Relaxed surfaces of La2AlGa3N6 (P1)

Miller indices refer to the conventional cell with roughly a = 5.9 Å, b = 5.9 Å, c = 5.4 Å, alpha = 90.1°, beta = 90.0°, gamma = 59.5°. A slab's termination, or an adsorbate's site, needn't be the most stable one. Unless it was free, the lattice is the bulk crystal's, which may come from another functional.

A (110) slab (2 Al, 6 Ga, 4 La and 12 N atoms), relaxed in PBEsol with the first 10 atoms held:
24
Lattice="5.3819 0 0 0.0111 5.8995 0 0 0 24.1471" pbc="T T F"
N 4.686 2.258 9.895
N 1.935 3.721 9.896
N 1.986 0.776 10.913
N 4.697 5.148 10.88
Ga 0.072 1.017 11.166
Ga 2.782 4.915 11.151
N 5.247 1.677 13.023
La 2.674 1.754 12.985
N 2.56 4.2 12.981
La 5.362 4.161 12.986
N 2.624 1.053 7.85
La 5.212 1.178 7.843
La 2.531 4.659 7.795
N 5.316 4.776 7.892
Ga 2.754 1.941 9.614
Al 0.066 3.993 9.628
Al 0.058 1.007 14.877
Ga 2.761 4.987 14.907
N 1.913 0.821 15.092
N 4.673 5.21 15.072
N 4.602 2.214 16.01
Ga 2.773 2.16 16.089
Ga 0.087 3.844 16.09
N 1.919 3.799 16.138

A (010) slab (2 Al, 6 Ga, 4 La and 12 N atoms), relaxed in PBEsol with the first 10 atoms held:
24
Lattice="5.3819 0 0 -0.004 5.9482 0 0 0 24.2819" pbc="T T F"
N 4.689 2.208 9.951
N 5.245 5.089 10.993
La 2.672 5.084 11.078
Ga 0.075 1.08 11.343
N 1.989 1.419 11.259
Ga 2.778 1.922 12.939
N 4.689 1.566 13.052
N 2.559 3.871 13.203
La 5.361 3.886 13.166
N 1.938 0.838 14.32
La 5.353 0.985 7.934
N 4.719 4.706 7.957
Ga 2.886 4.907 8.093
N 2.275 0.727 8.226
N 1.91 3.698 9.15
Al 0.062 3.912 9.497
Ga 2.757 2.042 9.6
Al 0.068 0.984 14.657
Ga 2.771 5.053 14.774
N 4.681 5.294 15.113
N 5.001 2.288 15.952
Ga 0.226 4.045 16.166
La 2.694 2.009 16.334
N 2.065 4.221 16.382

A (1-10) slab (4 Al, 12 Ga, 8 La and 24 N atoms), relaxed in PBEsol with the first 24 atoms held:
48
Lattice="5.3819 0 0 0.003 10.3222 0 0 0 25.9761" pbc="T T F"
N 1.938 3.084 10.77
N 1.996 7.228 10.773
Al 0.086 3.334 11.011
Ga 0.082 6.975 11.014
N 2.566 10.32 11.245
La 5.368 10.315 11.206
N 5.257 5.117 11.672
La 2.684 5.155 11.748
Ga 2.785 1.828 11.962
Ga 2.785 8.497 11.982
N 4.7 2.098 12.196
N 4.696 8.244 12.257
N 2 2.063 13.723
N 1.945 8.241 13.72
Ga 0.086 1.809 13.964
Al 0.093 8.491 13.96
La 5.372 5.15 14.155
N 2.57 5.155 14.195
N 5.264 10.274 14.622
La 2.691 10.312 14.698
Ga 2.789 3.331 14.932
Ga 2.792 6.984 14.912
N 4.707 7.255 15.145
N 4.7 3.079 15.206
N 2.017 2.031 7.818
N 1.961 8.258 7.817
La 0.132 5.151 8.116
Ga 0.306 1.77 8.396
Al 0.301 8.523 8.391
N 2.325 5.15 8.555
La 2.781 10.293 8.591
N 5.241 10.272 8.746
Ga 2.757 3.335 9.011
Ga 2.754 6.972 8.982
N 4.703 3.14 9.235
N 4.698 7.19 9.16
N 1.955 3.158 16.769
N 2.013 7.132 16.769
Al 0.06 3.345 16.925
Ga 0.058 6.948 16.93
N 2.521 10.318 17.148
N 5.013 5.116 17.321
La 0.082 10.317 17.298
Ga 2.992 1.798 17.562
Ga 2.992 8.523 17.578
La 2.83 5.148 17.858
N 4.715 2.07 18.08
N 4.713 8.265 18.125

A (100) slab (2 Al, 6 Ga, 4 La and 12 N atoms), relaxed in PBEsol with the first 10 atoms held:
24
Lattice="5.3819 0 0 0.007 5.9409 0 0 0 24.3162" pbc="T T F"
N 4.693 0.777 10.015
N 5.261 3.713 11.06
La 2.688 3.784 11.107
N 1.942 1.5 11.286
Al 0.09 1.837 11.371
Ga 2.789 1.002 12.945
N 4.704 1.352 13.013
N 2.574 4.999 13.231
La 5.376 4.975 13.199
N 2.004 2.08 14.357
N 4.752 4.145 7.917
La 5.372 1.914 7.952
Ga 2.917 3.955 8.099
N 2.286 2.198 8.252
N 1.982 5.171 9.179
Ga 0.078 4.952 9.532
Ga 2.767 0.905 9.642
Ga 0.069 1.936 14.693
Ga 2.779 3.841 14.819
N 4.687 3.622 15.184
N 4.978 0.585 16.026
Al 0.221 4.828 16.196
La 2.685 0.932 16.373
N 2.01 4.667 16.39
